Relaxed surfaces of InGaP2S8 (P222)

Miller indices refer to the conventional cell with roughly a = 5.8 Å, b = 6.2 Å, c = 10.6 Å. A slab's termination, or an adsorbate's site, needn't be the most stable one. Unless it was free, the lattice is the bulk crystal's, which may come from another functional.

A (001) slab (2 Ga, 2 In, 4 P and 16 S atoms), relaxed in r2SCAN+rVV10 with the first 12 atoms held:
24
Lattice="5.7429 0 0 0 6.1037 0 0 0 30.3831" pbc="T T F"
S 4.535 1.816 11.704
S 1.207 4.288 11.704
In 0 0 12.845
P 0 3.052 12.845
S 1.207 1.816 13.985
S 4.535 4.288 13.985
S 4.146 1.825 16.398
S 1.597 4.279 16.398
Ga 0 3.052 17.458
P 2.871 3.052 17.458
S 1.597 1.825 18.519
S 4.146 4.279 18.519
S 4.163 1.899 7.068
S 1.579 4.205 7.068
Ga 0 3.052 8.236
P 2.871 3.052 8.172
S 1.616 1.828 9.271
S 4.127 4.276 9.271
S 4.557 1.799 20.922
S 1.186 4.305 20.922
In 0 0 22.112
P 0 3.052 22.07
S 1.191 1.843 23.242
S 4.552 4.261 23.242

A (013) slab (4 Ga, 4 In, 8 P and 32 S atoms), relaxed in r2SCAN+rVV10 with the first 24 atoms held:
48
Lattice="5.7429 0 0 0 20.5049 0 0 0 27.0284" pbc="T T F"
S 1.597 7.673 11.021
S 4.535 18.487 11.215
Ga 0 6.1 11.416
P 2.871 6.1 11.416
In 0 16.352 11.416
S 4.535 14.217 11.618
S 1.597 4.527 11.811
S 1.207 0.19 12.327
S 4.146 10.932 12.664
P 0 19.077 12.79
S 4.146 6.718 12.916
S 1.207 17.46 13.252
S 1.597 13.123 13.768
S 4.535 3.433 13.962
In 0 1.298 14.163
Ga 0 11.55 14.163
P 2.871 11.55 14.163
S 4.535 19.668 14.365
S 1.597 9.977 14.558
S 1.207 5.641 15.074
S 4.146 16.383 15.411
P 0 4.023 15.537
S 4.146 12.169 15.662
S 1.207 2.406 15.999
S 4.114 0.841 7.151
S 4.532 13.234 8.419
S 1.531 2.696 8.466
P 2.821 1.116 8.721
Ga 5.698 1.077 8.766
S 1.572 19.991 8.922
In 4.692 10.637 9.083
S 1.268 15.205 9.658
S 4.145 5.578 9.89
P 5.728 13.577 9.992
S 4.084 1.438 10.334
S 0.99 11.878 10.467
S 4.469 8.907 16.629
In 5.684 6.736 16.849
S 1.629 18.195 16.899
Ga 0.016 16.596 16.982
P 2.89 16.567 17.032
S 4.566 4.588 17.156
S 1.598 14.969 17.198
S 1.194 11.231 17.5
P 0.149 9.534 17.929
S 4.178 16.731 18.629
S 1.177 7.967 18.675
S 5.514 11.1 19.183
